Relaxed crystal structures

WGaSi (P4/nmm), relaxed in r2SCAN:
{"group": "P4/nmm", "origin": 2, "cell": {"a": 3.224, "c": 8.285}, "sites": [["W", "2c", 0.25, 0.25, 0.2313], ["Ga", "2c", 0.25, 0.25, 0.5856], ["Si", "2c", 0.25, 0.25, 0.9169]]}

RuOsGa2Al2 (P4mm), relaxed in r2SCAN:
{"group": "P4mm", "cell": {"a": 3.172, "c": 8.281}, "sites": [["Ru", "1a", 0, 0, 0.2467], ["Ga", "1a", 0, 0, 0.5854], ["Al", "1a", 0, 0, 0.9114], ["Os", "1b", 0.5, 0.5, 0.7536], ["Ga", "1b", 0.5, 0.5, 0.4134], ["Al", "1b", 0.5, 0.5, 0.0895]]}

Ru2OsGa3Al3 (P4/nmm), relaxed in r2SCAN:
{"group": "P4/nmm", "origin": 2, "cell": {"a": 3.166, "c": 24.899}, "sites": [["Ru", "2c", 0.25, 0.25, 0.0825], ["Ru", "2c", 0.25, 0.25, 0.4154], ["Os", "2c", 0.25, 0.25, 0.7487], ["Ga", "2c", 0.25, 0.25, 0.1953], ["Ga", "2c", 0.25, 0.25, 0.529], ["Ga", "2c", 0.25, 0.25, 0.8621], ["Al", "2c", 0.25, 0.25, 0.3038], ["Al", "2c", 0.25, 0.25, 0.6368], ["Al", "2c", 0.25, 0.25, 0.9699]]}
